Relaxed surfaces of Cs3Au7 (P-1)

Miller indices refer to the conventional cell with roughly a = 7.4 Å, b = 7.4 Å, c = 6.9 Å, alpha = 79.7°, beta = 111.0°, gamma = 120.0°. A slab's termination, or an adsorbate's site, needn't be the most stable one. Unless it was free, the lattice is the bulk crystal's, which may come from another functional.

A (001) slab (14 Au and 6 Cs atoms), relaxed in r2SCAN+rVV10 with the first 10 atoms held:
20
Lattice="7.3592 0 0 -3.6859 6.3795 0 0 0 25.9796" pbc="T T F"
Cs 3.734 1.847 11.461
Cs -0.043 4.091 11.526
Cs 3.682 6.159 11.494
Au 1.763 0.317 14.514
Au -0.339 2.138 14.494
Au 2.282 3.045 14.453
Au 4.913 3.958 14.625
Au 4.391 1.22 14.737
Au 0.186 4.872 14.797
Au 2.807 5.779 14.757
Au 0.883 0.191 8.339
Au 3.506 1.078 8.3
Au -0.721 4.739 8.35
Au 6.131 2.001 8.5
Au 1.406 2.91 8.481
Au 4.025 3.83 8.472
Au 1.911 5.644 8.466
Cs 6.164 1.767 17.633
Cs 2.466 3.842 17.603
Cs -1.25 6.028 17.672
